Relaxed structures: P63mc CdSe(10-10) on Fm-3m MgO(100)

3 cells of CdSe(10-10) on 10 of MgO(100), with [1-210] along [001]; the film is strained by −1.1% and −3.3% in the plane and +2.4% along its normal. The learned potential PET-MAD placed the film on the substrate, for up to three pairs of terminations. DFT then relaxed up to 6 Å on each side of the interface, with the rest of the substrate held and the rest of the film rigid, and the same atoms of each slab alone.

The interface (36 Cd, 90 Mg, 90 O and 36 Se atoms), relaxed in r2SCAN+rVV10:
252
Lattice="2.9591 2.9591 0 -14.7953 14.7953 0 0 0 53.76" pbc="T T F"
O 1.477 1.479 6.627
Mg -0.003 2.959 6.643
Mg 2.956 2.959 6.643
O -1.482 4.438 6.627
O 1.477 4.438 6.627
Mg -2.962 5.918 6.643
Mg -0.003 5.918 6.643
O -4.441 7.397 6.627
O -1.482 7.397 6.627
Mg -5.921 8.877 6.643
Mg -2.962 8.877 6.643
O -7.4 10.356 6.627
O -4.441 10.357 6.627
Mg -8.88 11.836 6.643
Mg -5.921 11.836 6.643
O -10.359 13.316 6.627
O -7.4 13.316 6.627
Mg -11.839 14.795 6.643
Mg -8.88 14.795 6.643
O -10.359 16.275 6.627
Mg 1.477 1.479 8.731
O -0.003 2.958 8.75
O 2.956 2.958 8.75
Mg -1.482 4.439 8.731
Mg 1.477 4.439 8.731
O -2.962 5.918 8.75
O -0.003 5.918 8.75
Mg -4.441 7.397 8.731
Mg -1.482 7.397 8.731
O -5.921 8.877 8.75
O -2.962 8.877 8.75
Mg -7.4 10.357 8.731
Mg -4.441 10.357 8.731
O -8.88 11.836 8.75
O -5.921 11.836 8.75
Mg -10.359 13.316 8.731
Mg -7.4 13.316 8.731
O -11.839 14.795 8.75
O -8.88 14.795 8.75
Mg -10.359 16.275 8.731
O 1.478 1.479 10.843
Mg -0.002 2.959 10.825
Mg 2.957 2.959 10.825
O -1.481 4.438 10.843
O 1.478 4.438 10.843
Mg -2.961 5.918 10.825
Mg -0.002 5.918 10.825
O -4.44 7.397 10.843
O -1.481 7.397 10.843
Mg -5.92 8.877 10.825
Mg -2.961 8.877 10.825
O -7.4 10.356 10.843
O -4.44 10.356 10.843
Mg -8.879 11.836 10.825
Mg -5.92 11.836 10.825
O -10.358 13.315 10.843
O -7.399 13.315 10.843
Mg -11.838 14.795 10.825
Mg -8.879 14.795 10.825
O -10.358 16.274 10.843
O 0 0 12.925
Mg -1.479 1.479 12.925
Mg 1.48 1.48 12.925
O -2.959 2.959 12.925
O 0 2.959 12.925
Mg -4.439 4.439 12.925
Mg -1.48 4.439 12.925
O -5.918 5.918 12.925
O -2.959 5.918 12.925
Mg -7.398 7.398 12.925
Mg -4.439 7.398 12.925
O -8.877 8.877 12.925
O -5.918 8.877 12.925
Mg -10.357 10.357 12.925
Mg -7.398 10.357 12.925
O -11.836 11.836 12.925
O -8.877 11.836 12.925
Mg -13.316 13.316 12.925
Mg -10.357 13.316 12.925
O -11.836 14.795 12.925
Mg 0 0 15.018
O -1.479 1.479 15.018
O 1.48 1.48 15.018
Mg -2.959 2.959 15.018
Mg 0 2.959 15.018
O -4.439 4.439 15.018
O -1.48 4.439 15.018
Mg -5.918 5.918 15.018
Mg -2.959 5.918 15.018
O -7.398 7.398 15.018
O -4.439 7.398 15.018
Mg -8.877 8.877 15.018
Mg -5.918 8.877 15.018
O -10.357 10.357 15.018
O -7.398 10.357 15.018
Mg -11.836 11.836 15.018
Mg -8.877 11.836 15.018
O -13.316 13.316 15.018
O -10.357 13.316 15.018
Mg -11.836 14.795 15.018
O 0 0 17.11
Mg -1.48 1.48 17.11
Mg 1.48 1.48 17.11
O -2.959 2.959 17.11
O 0 2.959 17.11
Mg -4.439 4.439 17.11
Mg -1.48 4.439 17.11
O -5.918 5.918 17.11
O -2.959 5.918 17.11
Mg -7.398 7.398 17.11
Mg -4.439 7.398 17.11
O -8.877 8.877 17.11
O -5.918 8.877 17.11
Mg -10.357 10.357 17.11
Mg -7.398 10.357 17.11
O -11.836 11.836 17.11
O -8.877 11.836 17.11
Mg -13.316 13.316 17.11
Mg -10.357 13.316 17.11
O -11.836 14.795 17.11
O -1.485 1.49 19.223
O 1.47 1.487 19.212
Mg -2.953 2.964 19.209
Mg 0.005 2.959 19.216
O -4.423 4.434 19.223
O -1.474 4.444 19.216
Mg -5.917 5.92 19.215
Mg -2.957 5.927 19.217
O -7.393 7.394 19.202
O -4.427 7.39 19.211
Mg -8.878 8.88 19.21
Mg -5.92 8.881 19.208
O -10.355 10.36 19.206
O -7.397 10.358 19.202
Mg -11.833 11.836 19.213
Mg -8.875 11.839 19.213
O -10.356 13.318 19.207
Mg -11.832 14.79 19.212
O -10.361 16.278 19.207
Mg -11.836 17.752 19.215
Mg -1.467 1.478 21.346
O -0.026 2.996 21.343
O 2.95 2.958 21.301
Mg -4.431 4.455 21.347
Mg -1.47 4.455 21.273
O -5.912 5.917 21.3
O -2.918 5.902 21.343
Mg -7.4 7.4 21.307
Mg -4.438 7.402 21.312
O -8.871 8.874 21.295
O -5.919 8.878 21.285
Mg -10.351 10.362 21.319
Mg -7.402 10.364 21.31
O -11.839 11.844 21.307
O -8.872 11.844 21.305
Mg -10.345 13.31 21.322
O -11.832 14.788 21.299
Mg -13.316 16.267 21.31
Mg -10.356 16.27 21.315
O -2.942 2.967 21.368
O -13.323 16.246 23.343
O -1.476 1.497 23.448
Mg -2.93 2.986 23.446
O -4.399 4.453 23.414
Mg -5.93 5.933 23.42
O -4.467 7.423 23.363
Mg -8.884 8.888 23.39
Mg -5.924 8.876 23.361
O -7.379 10.336 23.404
O -10.341 10.374 23.387
O -4.449 10.358 23.447
Mg -11.819 11.83 23.403
Mg -11.841 14.788 23.377
Mg -11.832 17.73 23.44
Mg 0.056 2.919 23.452
Mg -2.999 5.998 23.491
Mg -8.859 11.84 23.453
O -10.358 13.329 23.451
O -10.354 16.261 23.453
O -1.432 4.456 23.811
Cd -1.403 4.828 26.142
Se -3.055 6.849 26.244
Se 1.986 2.186 26.279
Se -7.973 11.907 26.284
Cd -6.251 10.159 26.898
Cd -11.091 15.266 26.91
Se -2.186 2.747 27.525
Se -6.791 7.737 27.647
Cd -0.023 1.225 27.661
Cd -4.883 5.732 27.658
Cd -9.883 10.859 27.697
Se -11.665 12.859 27.692
Cd -2.465 3.467 30.094
Se -14.229 15.247 30.124
Se -4.337 5.331 30.179
Cd -7.383 8.39 30.152
Se -9.261 10.258 30.169
Cd -12.375 13.385 30.204
Cd 1.452 2.507 31.464
Se -0.408 4.373 31.51
Cd -3.48 7.439 31.464
Se -5.34 9.305 31.51
Cd -8.412 12.371 31.464
Se -10.272 14.237 31.51
Cd -1.011 4.976 34.009
Se -2.875 6.835 33.963
Cd -5.942 9.908 34.009
Se -7.807 11.767 33.963
Cd -10.874 14.84 34.009
Se -12.739 16.699 33.963
Cd -0.028 1.028 35.304
Se -1.887 2.894 35.35
Cd -4.959 5.96 35.304
Se -6.819 7.826 35.35
Cd -9.891 10.891 35.304
Se -11.751 12.757 35.35
Cd -2.49 3.497 37.849
Se -4.355 5.356 37.803
Cd -7.422 8.429 37.849
Se -9.287 10.288 37.803
Cd -12.354 13.36 37.849
Se -14.218 15.22 37.803
Cd 1.452 2.507 39.145
Cd -3.48 7.439 39.145
Cd -8.412 12.371 39.145
Se -0.408 4.373 39.19
Se -5.34 9.305 39.19
Se -10.272 14.237 39.19
Se -2.875 6.835 41.643
Se -7.807 11.767 41.643
Se -12.739 16.699 41.643
Cd -1.011 4.976 41.689
Cd -5.942 9.908 41.689
Cd -10.874 14.84 41.689
Cd -0.067 1.068 42.921
Cd -4.999 6 42.921
Cd -9.93 10.932 42.921
Se -1.923 2.929 43.072
Se -6.855 7.861 43.072
Se -11.787 12.793 43.072
Se -4.385 5.397 45.425
Se -9.316 10.329 45.425
Se -14.248 15.261 45.425
Cd -2.483 3.496 45.636
Cd -7.415 8.428 45.636
Cd -12.347 13.359 45.636
Cd 1.085 2.887 46.166
Cd -3.847 7.819 46.166
Cd -8.778 12.75 46.166
Se -0.569 4.539 47.078
Se -5.5 9.47 47.078
Se -10.432 14.402 47.078

The strained slab of P63mc CdSe(10-10) alone (36 Cd and 36 Se atoms), relaxed in r2SCAN+rVV10:
72
Lattice="2.9591 2.9591 0 -14.7953 14.7953 0 0 0 34.56" pbc="T T F"
Se 2.008 2.053 6.78
Se -2.922 6.988 6.78
Se -7.855 11.92 6.78
Cd -1.268 5.335 7.691
Cd -6.199 10.268 7.689
Cd -11.133 15.194 7.69
Cd 0.093 1.01 8.219
Cd -4.839 5.947 8.22
Cd -9.769 10.877 8.22
Se -1.806 2.913 8.433
Se -6.738 7.846 8.434
Se -11.671 12.774 8.433
Se -4.282 5.375 10.785
Se -9.214 10.306 10.785
Se -14.144 15.238 10.784
Cd -2.422 3.52 10.935
Cd -7.354 8.452 10.936
Cd -12.284 13.383 10.934
Cd 1.563 2.488 12.167
Se -0.297 4.354 12.212
Cd -3.369 7.42 12.167
Se -5.229 9.286 12.212
Cd -8.301 12.352 12.167
Se -10.161 14.218 12.212
Cd -0.9 4.957 14.711
Se -2.764 6.816 14.665
Cd -5.832 9.889 14.711
Se -7.696 11.748 14.665
Cd -10.763 14.821 14.711
Se -12.628 16.68 14.665
Cd 0.083 1.009 16.007
Cd -4.849 5.941 16.007
Cd -9.78 10.872 16.007
Se -1.777 2.875 16.052
Se -6.708 7.806 16.052
Se -11.64 12.738 16.052
Se -4.244 5.337 18.506
Se -9.176 10.269 18.506
Se -14.107 15.2 18.506
Cd -2.379 3.478 18.551
Cd -7.311 8.409 18.551
Cd -12.243 13.341 18.551
Cd 1.563 2.488 19.847
Cd -3.369 7.42 19.847
Cd -8.301 12.352 19.847
Se -0.297 4.354 19.892
Se -5.229 9.286 19.892
Se -10.161 14.218 19.892
Se -2.764 6.816 22.346
Se -7.696 11.748 22.346
Se -12.628 16.68 22.346
Cd -0.9 4.957 22.391
Cd -5.832 9.889 22.391
Cd -10.763 14.821 22.391
Cd 0.044 1.049 23.623
Cd -4.888 5.981 23.623
Cd -9.819 10.913 23.623
Se -1.812 2.91 23.775
Se -6.744 7.842 23.775
Se -11.676 12.774 23.775
Se -4.274 5.378 26.128
Se -9.206 10.31 26.128
Se -14.137 15.242 26.128
Cd -2.373 3.477 26.339
Cd -7.304 8.409 26.339
Cd -12.236 13.34 26.339
Cd 1.196 2.868 26.868
Cd -3.736 7.8 26.868
Cd -8.667 12.731 26.868
Se -0.458 4.52 27.78
Se -5.389 9.451 27.78
Se -10.321 14.383 27.78
